Relaxed surfaces of SZr4Si4As2Se (P4/nmm)

Miller indices refer to the conventional cell with roughly a = 3.6 Å, c = 33.2 Å. A slab's termination, or an adsorbate's site, needn't be the most stable one. Unless it was free, the lattice is the bulk crystal's, which may come from another functional.

A (001) slab (4 As, 2 S, 2 Se, 8 Si and 8 Zr atoms), relaxed in r2SCAN:
24
Lattice="3.6013 0 0 0 3.6013 0 0 0 46.1133" pbc="T T F"
Se 0.9 0.9 7.417
Zr 2.701 2.701 8.532
Si 2.701 0.9 10.706
Si 0.9 2.701 10.706
Zr 0.9 0.9 12.897
As 2.701 2.701 13.913
As 0.9 0.9 15.814
Zr 2.701 2.701 16.829
Si 2.701 0.9 19.018
Si 0.9 2.701 19.018
Zr 0.9 0.9 21.221
S 2.701 2.701 22.072
S 0.9 0.9 24.041
Zr 2.701 2.701 24.892
Si 2.701 0.9 27.096
Si 0.9 2.701 27.096
Zr 0.9 0.9 29.284
As 2.701 2.701 30.3
As 0.9 0.9 32.2
Zr 2.701 2.701 33.216
Si 2.701 0.9 35.408
Si 0.9 2.701 35.408
Zr 0.9 0.9 37.581
Se 2.701 2.701 38.697

A (112) slab (20 As, 10 S, 10 Se, 40 Si and 40 Zr atoms), relaxed in r2SCAN with the first 48 atoms held:
120
Lattice="5.093 0 0 0 33.6816 0 0 0 28.2201" pbc="T T F"
S 0 33.307 11.742
Se 2.547 16.571 11.758
Zr 2.547 0.466 11.87
Zr 0 17.59 11.914
Si 1.273 11.046 12.201
Si 3.82 11.046 12.201
Si 1.273 28.147 12.24
Si 3.82 28.147 12.24
Zr 0 4.808 12.534
Zr 2.547 21.911 12.575
As 2.547 5.818 12.689
As 0 22.917 12.729
As 0 7.684 12.974
As 2.547 24.783 13.014
Zr 2.547 8.691 13.128
Zr 0 25.793 13.168
Si 1.273 2.454 13.462
Si 3.82 2.454 13.462
Si 1.273 19.555 13.502
Si 3.82 19.555 13.502
Zr 0 13.011 13.789
Zr 2.547 30.135 13.833
Se 2.547 14.03 13.945
S 0 30.976 13.961
Se 0 16.186 14.275
S 2.547 32.922 14.259
Zr 0 0.081 14.388
Zr 2.547 17.205 14.431
Si 1.273 10.661 14.718
Si 3.82 10.661 14.718
Si 1.273 27.762 14.758
Si 3.82 27.762 14.758
Zr 2.547 4.423 15.052
Zr 0 21.525 15.092
As 0 5.433 15.206
As 2.547 22.532 15.246
As 2.547 7.299 15.492
As 0 24.398 15.531
Zr 0 8.305 15.646
Zr 2.547 25.408 15.686
Si 1.273 2.069 15.98
Si 3.82 2.069 15.98
Si 1.273 19.17 16.019
Si 3.82 19.17 16.019
Zr 2.547 12.626 16.307
Zr 0 29.75 16.35
Se 0 13.645 16.462
S 2.547 30.59 16.478
As 2.547 6.154 7.198
As 0 8.896 7.622
Zr 0 5.986 7.735
Zr 2.547 8.889 8.171
Si 1.274 3.236 8.464
Si 3.819 3.236 8.464
Se 2.547 14.582 8.613
Si 1.252 20.316 8.62
Si 3.841 20.316 8.62
As 2.547 22.461 8.827
S 0 31.66 8.843
Zr 0 13.773 8.98
Se 0 17.03 9.098
Zr 2.547 30.971 9.14
S 2.547 0.022 9.192
Zr 0 0.844 9.428
Zr 2.547 18.015 9.443
Si 1.281 11.387 9.632
Si 3.812 11.387 9.632
Si 1.277 28.553 9.784
Si 3.816 28.553 9.784
Zr 2.547 5.22 10.004
Zr 0 22.324 10.156
As 0 6.157 10.259
As 0 25.161 10.329
As 2.547 8.088 10.557
Zr 0 9.064 10.599
Zr 2.547 26.159 10.698
Si 1.26 2.857 10.924
Si 3.833 2.857 10.924
Si 1.281 19.942 11.029
Si 3.812 19.942 11.029
Zr 2.547 13.373 11.254
Zr 0 30.54 11.378
Se 0 14.455 11.453
S 2.547 31.403 11.556
S 0 32.494 16.664
Se 2.547 15.761 16.767
Zr 2.547 33.358 16.842
Zr 0 16.843 16.966
Si 1.265 10.274 17.192
Si 3.828 10.274 17.192
Si 1.286 27.359 17.297
Si 3.807 27.359 17.297
Zr 0 4.057 17.522
Zr 2.547 21.152 17.621
As 0 22.128 17.663
As 2.547 5.055 17.891
As 2.547 24.059 17.961
Zr 2.547 7.892 18.064
Zr 0 24.996 18.217
Si 1.27 1.663 18.436
Si 3.824 1.663 18.436
Si 1.266 18.829 18.588
Si 3.827 18.829 18.588
Zr 0 12.201 18.778
Zr 2.547 29.372 18.792
S 0 30.194 19.028
Se 2.547 13.186 19.122
Zr 0 32.926 19.08
Zr 2.547 16.443 19.24
As 0 7.755 19.393
S 2.547 32.237 19.377
Si 1.294 9.9 19.601
Si 3.799 9.9 19.601
Se 0 15.634 19.607
Si 1.272 26.98 19.756
Si 3.821 26.98 19.756
Zr 0 21.327 20.049
Zr 2.547 24.23 20.485
As 2.547 21.32 20.598
As 0 24.062 21.023

A (104) slab (16 As, 8 S, 8 Se, 32 Si and 32 Zr atoms), relaxed in r2SCAN:
96
Lattice="3.6013 0 0 0 36.277 0 0 0 27.4343" pbc="T T F"
Se 0.9 15.638 7.378
S 0.9 33.791 7.627
As 0.9 6.522 7.686
As 0.9 24.87 7.661
Si 0.9 11.828 7.889
Si 0.9 20.757 7.994
Si 0.9 30.169 7.956
Si 0.9 2.404 8.052
Zr 0.9 9.18 8.631
Zr 0.9 27.513 8.646
Zr 2.701 14.013 8.663
Zr 2.701 4.6 8.808
Zr 0.9 18.163 8.848
Zr 2.701 22.943 8.771
Zr 2.701 32.317 8.858
Zr 0.9 36.075 8.976
Si 2.701 11.181 9.42
Si 2.701 29.505 9.476
Si 2.701 1.884 9.619
Si 2.701 20.203 9.561
As 2.701 7.39 9.664
As 2.701 25.716 9.652
Se 2.701 16.592 10.074
S 2.701 34.697 10.219
As 0.9 4.83 10.833
Se 0.9 14.014 10.769
As 0.9 23.143 10.797
S 0.9 32.216 10.859
Si 0.9 10.33 11.145
Si 0.9 28.654 11.163
Si 0.9 19.511 11.33
Si 0.9 1.218 11.398
Zr 0.9 7.577 11.908
Zr 0.9 25.892 11.881
Zr 2.701 12.335 12.01
Zr 0.9 16.835 12.14
Zr 2.701 21.538 12.146
Zr 2.701 30.675 12.087
Zr 2.701 3.239 12.194
Zr 0.9 34.782 12.163
Si 2.701 9.592 12.747
Si 2.701 27.9 12.74
Si 2.701 0.536 13.032
Si 2.701 18.838 12.994
As 2.701 5.982 13.217
As 2.701 24.274 13.169
Se 2.701 15.179 13.364
S 2.701 33.257 13.38
Se 0.9 12.518 14.071
S 0.9 30.717 14.054
As 0.9 21.715 14.217
As 0.9 3.423 14.265
Si 0.9 8.859 14.44
Si 0.9 27.161 14.402
Si 0.9 18.104 14.688
Si 0.9 36.074 14.694
Zr 0.9 24.458 15.24
Zr 0.9 6.159 15.288
Zr 2.701 10.862 15.295
Zr 2.701 29.192 15.271
Zr 0.9 33.299 15.347
Zr 0.9 15.362 15.424
Zr 2.701 20.12 15.527
Zr 2.701 1.804 15.553
Si 2.701 26.479 16.037
Si 2.701 8.186 16.104
Si 2.701 17.367 16.29
Si 2.701 35.319 16.271
As 2.701 4.554 16.637
As 2.701 22.866 16.601
S 2.701 31.758 16.575
Se 2.701 13.683 16.666
S 0.9 29.277 17.215
Se 0.9 11.105 17.36
As 0.9 1.98 17.783
As 0.9 20.306 17.771
Si 0.9 25.813 17.815
Si 0.9 7.494 17.873
Si 0.9 16.516 18.014
Si 0.9 34.469 17.958
Zr 2.701 27.898 18.458
Zr 2.701 9.534 18.586
Zr 0.9 23.096 18.626
Zr 0.9 31.656 18.577
Zr 0.9 4.753 18.663
Zr 2.701 0.184 18.789
Zr 0.9 13.684 18.771
Zr 2.701 18.517 18.804
Si 2.701 6.939 19.44
Si 2.701 25.293 19.382
Si 2.701 15.869 19.546
Si 2.701 33.805 19.478
As 2.701 21.175 19.748
As 2.701 2.826 19.774
S 2.701 30.183 19.807
Se 2.701 12.059 20.057

A (113) slab (20 As, 10 S, 10 Se, 40 Si and 40 Zr atoms), relaxed in r2SCAN with the first 42 atoms held:
120
Lattice="5.093 0 0 2.5465 34.1595 0 0 0 27.7328" pbc="T T F"
Zr 2.547 12.734 11.838
As 5.093 24.532 11.932
Si 3.82 19.281 12.034
Si 6.366 19.281 12.034
Se 5.093 13.739 12.068
Zr 2.547 25.527 12.161
Zr 5.093 4.076 12.464
Si 1.273 10.322 12.591
Si 3.82 10.322 12.591
Se 2.547 15.865 12.556
As 2.547 5.072 12.692
Zr 5.093 16.869 12.787
As 5.093 6.912 13.115
Zr 5.093 29.808 13.143
Si 1.273 1.66 13.216
Si 3.82 1.66 13.216
Zr 2.547 7.905 13.342
S 2.547 30.637 13.333
Zr 2.547 21.129 13.764
S 5.093 32.556 13.774
Si 3.82 27.373 13.891
Si 6.366 27.373 13.891
As 5.093 22.122 13.992
Zr 2.547 33.385 13.964
Zr 5.093 12.165 14.32
As 2.547 23.962 14.414
Si 3.82 18.712 14.516
Si 6.366 18.712 14.516
Se 2.547 13.169 14.55
Zr 5.093 24.957 14.643
Zr 2.547 3.507 14.946
Se 5.093 15.295 15.038
Si 1.273 9.753 15.073
Si 3.82 9.753 15.073
As 5.093 4.502 15.174
Zr 2.547 16.3 15.269
As 2.547 6.342 15.597
Zr 2.547 29.238 15.625
Si 1.273 1.091 15.698
Si 3.82 1.091 15.698
Zr 5.093 7.335 15.824
S 5.093 30.068 15.815
As 2.547 5.843 7.245
Zr 5.093 5.633 7.769
As 5.093 8.534 7.876
Si 1.275 2.823 8.286
Si 3.818 2.823 8.286
S 2.547 31.706 8.283
Zr 2.547 8.546 8.436
As 5.093 22.067 8.362
Zr 5.093 30.997 8.52
S 5.093 33.718 8.767
Zr 2.547 22.422 8.996
Si 3.815 28.542 8.974
Si 6.372 28.542 8.974
Zr 5.093 0.367 9.067
As 2.547 25.174 9.247
Se 2.547 14.152 9.279
Zr 5.093 13.308 9.559
Si 3.857 19.816 9.58
Si 6.329 19.816 9.58
Zr 5.093 26.07 9.707
Se 5.093 16.449 9.931
Zr 2.547 4.685 9.967
Si 1.282 10.87 10.053
Si 3.811 10.87 10.053
As 5.093 5.598 10.299
Zr 2.547 17.424 10.327
Si 1.261 2.258 10.71
Si 3.832 2.258 10.71
As 2.547 7.503 10.73
Zr 2.547 30.404 10.727
Zr 5.093 8.472 10.847
S 5.093 31.247 10.966
Zr 5.093 21.671 11.302
S 2.547 33.15 11.29
Si 3.83 27.946 11.378
Si 6.356 27.946 11.378
Zr 5.093 33.967 11.461
As 2.547 22.642 11.552
S 2.547 31.958 16.142
Zr 5.093 20.581 16.298
Si 3.824 26.8 16.368
Si 6.362 26.8 16.368
Zr 5.093 32.805 16.38
As 2.547 21.522 16.501
Zr 2.547 11.614 16.855
As 5.093 23.453 16.86
Si 3.81 18.134 17.033
Si 6.377 18.134 17.033
Se 5.093 12.606 17.092
Zr 2.547 24.423 17.108
Zr 5.093 2.963 17.382
Si 1.265 9.188 17.521
Si 3.828 9.188 17.521
Se 2.547 14.639 17.461
Zr 5.093 15.691 17.736
As 2.547 3.926 17.825
Zr 5.093 28.73 18.033
Si 1.27 0.513 18.118
Si 3.823 0.513 18.118
Zr 2.547 6.742 18.204
S 2.547 29.512 18.325
Zr 2.547 32.223 18.585
Zr 2.547 20.011 18.727
Si 3.781 26.303 18.824
Si 6.405 26.303 18.824
S 5.093 31.507 18.829
As 5.093 20.917 19.196
Zr 5.093 10.979 19.268
Si 3.826 17.552 19.438
Si 6.36 17.552 19.438
Zr 5.093 23.687 19.412
As 5.093 6.498 19.52
Se 2.547 11.945 19.694
Si 1.296 8.618 19.892
Si 3.797 8.618 19.892
Zr 2.547 15.16 19.982
As 2.547 24.026 20.04
Se 5.093 14.347 20.307

A (113) slab (20 As, 10 S, 10 Se, 40 Si and 40 Zr atoms), relaxed in r2SCAN:
120
Lattice="5.093 0 0 2.5465 34.1595 0 0 0 27.1067" pbc="T T F"
Se 2.547 17.464 7.25
As 5.093 9.16 7.266
As 2.547 6.137 7.51
Zr 5.093 5.249 7.801
Si 1.299 11.2 7.891
Si 3.794 11.2 7.891
Zr 5.093 18.065 7.893
As 5.093 22.627 8.323
S 2.547 31.757 8.289
Si 1.246 2.761 8.372
Si 3.847 2.761 8.372
Zr 5.093 31.054 8.527
Zr 2.547 8.776 8.608
Zr 2.547 22.501 8.841
S 5.093 33.733 8.841
Si 3.821 28.599 8.912
Si 6.365 28.599 8.912
As 2.547 25.313 9.099
Zr 5.093 0.342 9.15
Zr 5.093 13.083 9.42
Se 2.547 14.102 9.408
Si 3.82 19.921 9.394
Si 6.366 19.921 9.394
Zr 5.093 26.115 9.578
Se 5.093 16.354 9.834
Zr 2.547 4.701 10.037
Zr 2.547 17.432 10.144
As 5.093 5.672 10.325
Si 1.267 10.767 10.29
Si 3.826 10.767 10.29
Zr 2.547 30.418 10.715
Si 1.261 2.265 10.806
Si 3.832 2.265 10.806
As 2.547 7.475 10.845
S 5.093 31.258 10.979
Zr 5.093 8.41 11.104
Zr 5.093 21.696 11.126
Si 3.834 27.954 11.306
Si 6.352 27.954 11.306
S 2.547 33.152 11.343
As 2.547 22.633 11.386
Zr 5.093 33.987 11.534
Si 3.822 19.268 11.846
Si 6.364 19.268 11.846
As 5.093 24.589 11.792
Zr 2.547 12.726 11.891
Zr 2.547 25.512 11.979
Se 5.093 13.715 12.091
Se 2.547 15.831 12.435
Zr 5.093 4.106 12.586
Zr 5.093 16.836 12.652
As 2.547 5.003 12.8
Si 1.265 10.324 12.791
Si 3.828 10.324 12.791
Zr 5.093 29.772 13.136
Si 1.281 1.689 13.308
Si 3.812 1.689 13.308
As 5.093 6.96 13.334
S 2.547 30.635 13.324
Zr 2.547 7.922 13.513
Zr 2.547 21.111 13.593
As 5.093 22.074 13.773
Si 3.812 27.345 13.799
Si 6.374 27.345 13.799
S 5.093 32.559 13.783
Zr 2.547 33.421 13.971
Si 3.828 18.71 14.316
Si 6.358 18.71 14.316
As 2.547 24.031 14.307
Zr 5.093 12.198 14.454
Zr 5.093 24.928 14.52
Se 2.547 13.203 14.672
Se 5.093 15.319 15.016
Zr 2.547 3.522 15.127
Zr 2.547 16.308 15.216
As 5.093 4.445 15.314
Si 1.271 9.766 15.261
Si 3.822 9.766 15.261
Zr 2.547 29.206 15.572
As 2.547 6.401 15.72
Si 1.259 1.08 15.801
Si 3.834 1.08 15.801
S 5.093 30.041 15.764
Zr 5.093 7.338 15.981
Zr 5.093 20.624 16.002
S 2.547 31.935 16.127
As 2.547 21.559 16.261
Si 3.832 26.769 16.301
Si 6.354 26.769 16.301
Zr 5.093 32.775 16.391
Si 3.826 18.267 16.817
Si 6.36 18.267 16.817
As 5.093 23.362 16.782
Zr 2.547 11.602 16.963
Zr 2.547 24.333 17.07
Se 5.093 12.68 17.273
Zr 5.093 2.919 17.528
Si 1.273 9.113 17.713
Si 3.82 9.113 17.713
Se 2.547 14.932 17.699
Zr 5.093 15.951 17.686
As 2.547 3.721 18.008
Zr 5.093 28.691 17.957
Si 1.272 0.435 18.194
Si 3.821 0.435 18.194
Zr 2.547 6.533 18.266
S 2.547 29.461 18.266
Zr 2.547 20.258 18.499
Zr 2.547 32.14 18.58
Si 3.847 26.273 18.735
Si 6.339 26.273 18.735
As 5.093 6.407 18.784
S 5.093 31.437 18.817
Zr 5.093 10.969 19.214
Si 3.794 17.834 19.215
Si 6.392 17.834 19.215
Zr 5.093 23.785 19.306
As 2.547 22.897 19.596
As 5.093 19.874 19.841
Se 2.547 11.57 19.857

A (111) slab (20 As, 10 S, 10 Se, 40 Si and 40 Zr atoms), relaxed in r2SCAN:
120
Lattice="5.093 0 0 2.5465 33.3915 0 0 0 27.5292" pbc="T T F"
Se 5.093 18.204 7.251
Si 1.278 3.551 7.831
Si 3.815 3.551 7.831
Zr 2.547 18.827 7.849
As 2.547 23.447 7.766
As 5.093 26.2 7.903
As 2.547 10.028 7.993
Si 1.26 12.16 8.376
Si 3.833 12.16 8.376
Zr 5.093 23.396 8.363
Zr 2.547 26.33 8.466
S 2.547 31.79 8.531
S 2.547 0.428 8.702
Zr 5.093 1.255 8.895
Zr 5.093 31.146 8.881
Zr 2.547 5.66 9.141
As 5.093 6.93 9.165
Si 3.83 20.812 9.168
Si 6.356 20.812 9.168
Zr 5.093 9.866 9.257
Si 3.818 28.741 9.637
Si 6.368 28.741 9.637
Se 5.093 15.102 9.701
Zr 2.547 14.112 9.778
Se 2.547 17.314 9.943
Zr 5.093 18.429 10.149
Si 1.281 3.406 10.237
Si 3.812 3.406 10.237
Zr 2.547 22.72 10.716
Si 1.271 11.819 10.805
Si 3.822 11.819 10.805
Zr 5.093 26.51 10.84
As 5.093 23.609 10.897
As 2.547 25.574 10.881
Zr 2.547 30.849 11.146
S 5.093 0.262 11.294
Zr 2.547 1.099 11.334
S 5.093 31.715 11.261
As 5.093 8.395 11.414
Zr 5.093 5.486 11.631
As 2.547 6.542 11.637
Zr 2.547 9.474 11.746
Si 3.821 20.417 11.69
Si 6.365 20.417 11.69
Si 3.82 28.581 12.22
Si 6.366 28.581 12.22
Zr 5.093 13.887 12.262
Se 2.547 14.886 12.388
Se 5.093 17.049 12.564
Zr 2.547 18.086 12.698
Si 1.27 3.216 12.778
Si 3.823 3.216 12.778
Si 1.28 11.541 13.314
Si 3.813 11.541 13.314
Zr 5.093 22.425 13.278
As 5.093 25.36 13.326
As 2.547 23.371 13.386
Zr 2.547 26.326 13.428
Zr 5.093 30.687 13.674
S 2.547 31.54 13.708
S 2.547 0.104 13.822
Zr 5.093 0.957 13.855
Zr 2.547 5.318 14.101
As 2.547 8.273 14.143
As 5.093 6.284 14.204
Si 3.813 20.103 14.215
Si 6.373 20.103 14.215
Zr 5.093 9.218 14.251
Zr 2.547 13.558 14.831
Si 3.823 28.428 14.751
Si 6.363 28.428 14.751
Se 5.093 14.595 14.965
Se 2.547 16.758 15.141
Si 1.273 3.062 15.309
Si 3.82 3.062 15.309
Zr 5.093 17.757 15.267
Si 1.272 11.227 15.839
Si 3.821 11.227 15.839
Zr 2.547 22.17 15.783
As 2.547 25.102 15.892
Zr 5.093 26.157 15.899
As 5.093 23.248 16.115
Zr 2.547 30.545 16.195
S 5.093 31.382 16.236
S 2.547 33.321 16.268
Zr 2.547 0.795 16.384
As 2.547 6.069 16.649
As 5.093 8.034 16.632
Zr 5.093 5.134 16.689
Si 3.822 19.824 16.725
Si 6.364 19.824 16.725
Zr 2.547 8.924 16.813
Si 3.812 28.237 17.292
Si 6.374 28.237 17.292
Zr 5.093 13.215 17.38
Se 2.547 14.33 17.586
Se 5.093 16.542 17.828
Zr 2.547 17.532 17.751
Si 1.275 2.902 17.892
Si 3.818 2.902 17.892
Zr 5.093 21.777 18.272
Si 1.263 10.832 18.362
Si 3.83 10.832 18.362
As 5.093 24.714 18.364
Zr 2.547 25.984 18.388
Zr 5.093 0.498 18.648
Zr 5.093 30.388 18.634
S 2.547 31.215 18.827
S 5.093 33.246 18.998
Zr 2.547 5.314 19.063
Zr 5.093 8.247 19.167
Si 3.833 19.484 19.153
Si 6.353 19.484 19.153
As 2.547 21.616 19.536
As 5.093 5.444 19.626
Zr 2.547 12.816 19.68
Si 3.815 28.092 19.698
Si 6.371 28.092 19.698
As 2.547 8.197 19.763
Se 5.093 13.44 20.278

A (110) slab (20 As, 10 S, 10 Se, 40 Si and 40 Zr atoms), relaxed in r2SCAN with the first 48 atoms held:
120
Lattice="5.093 0 0 0 33.2943 0 0 0 26.4593" pbc="T T F"
Si 1.273 4.041 11.32
Si 3.82 4.041 11.32
Si 1.273 12.344 11.32
Si 3.82 12.344 11.32
Si 1.273 20.951 11.32
Si 3.82 20.951 11.32
Si 1.273 29.253 11.32
Si 3.82 29.253 11.32
S 0 0.985 12.593
Zr 2.547 1.835 12.593
Zr 0 6.227 12.593
As 2.547 7.249 12.593
As 0 9.137 12.593
Zr 2.547 10.155 12.593
Zr 0 14.526 12.593
Se 2.547 15.557 12.593
Se 0 17.738 12.593
Zr 2.547 18.768 12.593
Zr 0 23.139 12.593
As 2.547 24.158 12.593
As 0 26.046 12.593
Zr 2.547 27.067 12.593
Zr 0 31.459 12.593
S 2.547 32.31 12.593
Si 1.273 4.041 13.866
Si 3.82 4.041 13.866
Si 1.273 12.344 13.866
Si 3.82 12.344 13.866
Si 1.273 20.951 13.866
Si 3.82 20.951 13.866
Si 1.273 29.253 13.866
Si 3.82 29.253 13.866
S 2.547 0.985 15.14
Zr 0 1.835 15.14
Zr 2.547 6.227 15.14
As 0 7.249 15.14
As 2.547 9.137 15.14
Zr 0 10.155 15.14
Zr 2.547 14.526 15.14
Se 0 15.557 15.14
Se 2.547 17.738 15.14
Zr 0 18.768 15.14
Zr 2.547 23.139 15.14
As 0 24.158 15.14
As 2.547 26.046 15.14
Zr 0 27.067 15.14
Zr 2.547 31.459 15.14
S 0 32.31 15.14
As 2.547 6.798 7.103
As 0 9.531 7.11
As 2.547 23.764 7.11
As 0 26.497 7.103
Se 2.547 15.226 7.216
Se 0 18.069 7.216
S 0 1.072 7.419
S 2.547 32.222 7.419
Zr 0 6.689 7.646
Zr 2.547 26.605 7.646
Zr 2.547 9.638 7.663
Zr 0 14.464 7.709
Zr 2.547 18.831 7.709
Zr 0 23.656 7.663
Zr 2.547 1.708 7.809
Zr 0 31.586 7.809
Si 1.274 4.056 8.703
Si 3.819 4.056 8.703
Si 1.283 12.257 8.737
Si 3.811 12.257 8.737
Si 1.264 21.037 8.737
Si 3.829 21.037 8.737
Si 1.273 29.238 8.703
Si 3.82 29.238 8.703
Zr 2.547 6.223 10.025
Zr 0 10.121 10.043
Zr 2.547 14.478 10.026
Se 0 15.593 10.015
Se 2.547 17.701 10.015
Zr 0 18.816 10.026
Zr 2.547 23.173 10.043
Zr 0 27.072 10.025
S 2.547 0.951 10.126
Zr 0 1.86 10.089
As 0 7.187 10.121
As 2.547 9.153 10.141
As 0 24.141 10.141
As 2.547 26.108 10.121
Zr 2.547 31.434 10.089
S 0 32.343 10.126
Si 1.259 4.058 16.4
Si 3.834 4.058 16.4
Si 1.269 12.343 16.368
Si 3.824 12.343 16.368
Si 1.278 20.952 16.368
Si 3.815 20.952 16.368
Si 1.287 29.237 16.4
Si 3.806 29.237 16.4
Zr 2.547 1.794 17.584
Zr 0 6.26 17.625
Zr 2.547 10.142 17.598
Zr 0 14.508 17.642
Zr 2.547 18.786 17.642
Zr 0 23.152 17.598
Zr 2.547 27.035 17.625
Zr 0 31.501 17.584
S 0 0.958 17.722
S 2.547 32.337 17.722
As 2.547 7.297 17.819
Se 2.547 15.504 17.834
Se 0 17.79 17.834
As 0 25.997 17.819
Si 1.253 4.026 18.807
Si 3.84 4.026 18.807
Si 1.292 12.354 18.805
Si 3.801 12.354 18.805
Si 1.254 20.94 18.805
Si 3.839 20.94 18.805
Si 1.294 29.269 18.807
Si 3.799 29.269 18.807
As 0 10.198 18.928
As 2.547 23.096 18.928

A (112) slab (20 As, 10 S, 10 Se, 40 Si and 40 Zr atoms), relaxed in r2SCAN:
120
Lattice="5.093 0 0 0 33.6816 0 0 0 27.3403" pbc="T T F"
As 0 9.627 7.111
As 2.547 26.689 7.099
Zr 2.547 9.772 7.705
Zr 0 26.849 7.697
Se 2.547 14.885 8.169
Si 1.311 3.308 8.328
Si 3.782 3.308 8.328
As 0 5.396 8.271
Si 1.238 20.378 8.286
Si 3.855 20.378 8.286
As 2.547 22.472 8.275
S 0 31.897 8.403
Zr 0 14.056 8.507
Se 0 17.107 8.642
Zr 2.547 31.195 8.67
S 2.547 0.205 8.847
Zr 2.547 18.072 9.027
Zr 0 0.993 9.129
Si 1.261 11.687 9.176
Si 3.832 11.687 9.176
Si 1.289 28.76 9.176
Si 3.804 28.76 9.176
As 2.547 8.15 9.729
As 0 25.198 9.697
Zr 0 22.326 9.827
Zr 2.547 5.281 9.853
Zr 0 9.255 10.011
Zr 2.547 26.302 9.985
Si 1.289 19.98 10.701
Si 3.804 19.98 10.701
Si 1.26 2.962 10.751
Si 3.833 2.962 10.751
Zr 2.547 13.576 10.828
Zr 0 30.629 10.906
Se 0 14.58 11.02
S 2.547 31.465 11.101
Se 2.547 16.596 11.291
S 0 33.401 11.387
Zr 2.547 0.563 11.538
Zr 0 17.6 11.477
Si 1.276 11.176 11.644
Si 3.817 11.176 11.644
Si 1.27 28.199 11.631
Si 3.823 28.199 11.631
As 0 7.77 12.297
As 2.547 24.787 12.258
As 2.547 5.801 12.411
Zr 2.547 21.894 12.424
As 0 22.811 12.385
Zr 0 4.885 12.462
Zr 2.547 8.762 12.513
Zr 0 25.777 12.48
Si 1.281 2.492 13.239
Si 3.812 2.492 13.239
Si 1.264 19.499 13.204
Si 3.829 19.499 13.204
Zr 0 13.069 13.331
Zr 2.547 30.107 13.342
Se 2.547 14.08 13.506
S 0 30.978 13.5
Se 0 16.136 13.834
S 2.547 32.919 13.84
Zr 0 0.109 13.998
Zr 2.547 17.147 14.009
Si 1.282 10.717 14.136
Si 3.811 10.717 14.136
Si 1.266 27.724 14.101
Si 3.827 27.724 14.101
Zr 0 21.454 14.828
Zr 2.547 4.439 14.861
Zr 0 8.322 14.916
As 0 24.415 14.929
Zr 2.547 25.331 14.879
As 2.547 7.405 14.956
As 2.547 22.446 15.044
As 0 5.429 15.082
Si 1.277 2.017 15.71
Si 3.816 2.017 15.71
Si 1.271 19.04 15.696
Si 3.822 19.04 15.696
Zr 0 29.653 15.802
Zr 2.547 12.616 15.863
Se 0 13.62 16.049
S 2.547 30.497 15.954
S 0 32.432 16.24
Se 2.547 15.636 16.321
Zr 2.547 33.269 16.435
Zr 0 16.64 16.512
Si 1.258 10.236 16.639
Si 3.835 10.236 16.639
Si 1.286 27.254 16.589
Si 3.807 27.254 16.589
Zr 2.547 20.961 17.329
Zr 0 3.914 17.356
Zr 2.547 7.89 17.514
Zr 0 24.935 17.487
As 2.547 5.018 17.644
As 0 22.066 17.611
Si 1.258 1.456 18.165
Si 3.835 1.456 18.165
Si 1.285 18.529 18.164
Si 3.808 18.529 18.164
Zr 2.547 29.223 18.211
Zr 0 12.144 18.313
S 0 30.011 18.493
Se 2.547 13.109 18.698
Zr 0 32.703 18.67
Zr 2.547 16.16 18.833
S 2.547 32.001 18.937
Si 1.236 26.908 19.012
Si 3.858 26.908 19.012
As 0 7.744 19.066
Si 1.308 9.838 19.054
Si 3.785 9.838 19.054
As 2.547 24.82 19.069
Se 0 15.331 19.171
Zr 2.547 3.367 19.644
Zr 0 20.444 19.635
As 0 3.527 20.241
As 2.547 20.589 20.229
